Relaxed point defects in K3Co10Fe2As36 (P-3)

Each is one defect in a periodic cell, named by the atoms that it adds and removes. Nearby atoms may have rearranged, and its site needn't be the most stable one. Unless it was free, the lattice is the bulk crystal's, which may come from another functional.

One interstitial H atom (As36Co10Fe2HK3, net moment 1.9 μB), relaxed in r2SCAN with the lattice free:
52
Lattice="0 0 -7.1859 -5.877 -10.1793 -7.1859 -5.877 10.1793 -7.1859" pbc="T T T"
As -10.584 1.686 -19.152
Co -11.727 -0.008 -17.949
As -8.774 2.721 -17.685
As -7.949 -3.254 -16.746
As -9.69 -0.145 -16.748
As -7.877 5.592 -15.834
Co -8.791 1.685 -15.555
As -9.72 -2.208 -15.268
As -6.995 -5.101 -14.383
As -6.749 -1.559 -14.383
As -7.865 3.519 -14.361
K -11.727 -0.008 -14.348
As -8.786 0.649 -13.425
As -6.752 7.297 -13.425
Co -5.849 -6.797 -13.164
Co -8.791 -1.704 -13.164
Fe -5.85 3.385 -13.161
As -8.79 -4.061 -12.904
As -4.951 -0.525 -12.904
K -5.85 -3.401 -12.091
As -6.97 1.703 -11.967
As -6.746 5.197 -11.967
As -4.954 8.335 -11.967
As -6.744 -6.264 -11.036
As -7.882 -1.194 -11.036
Co -8.789 -5.097 -10.768
Co -5.849 -0.008 -10.768
Co -8.788 5.081 -10.768
As -3.812 1.185 -10.499
As -4.963 6.25 -10.499
H -5.85 -3.401 -9.891
As -6.749 -8.355 -9.562
As -4.927 -5.293 -9.56
As -4.672 -1.656 -9.56
K -5.85 3.385 -9.571
As -6.747 0.526 -8.648
As -2.925 4.038 -8.648
Fe -5.85 -3.401 -8.438
Co -2.906 1.688 -8.369
Co -5.852 6.783 -8.369
As -4.948 -7.349 -8.082
As -2.882 -0.646 -8.082
As -3.804 -3.543 -7.198
As -4.958 1.573 -7.176
As -4.726 5.063 -7.176
As -2.011 2.211 -6.24
Co -2.909 -1.702 -5.978
As -3.808 -5.617 -5.718
As -2.011 0.135 -4.781
As -3.832 3.256 -4.781
As -2.923 -2.744 -3.851
As -1.11 -1.703 -2.376
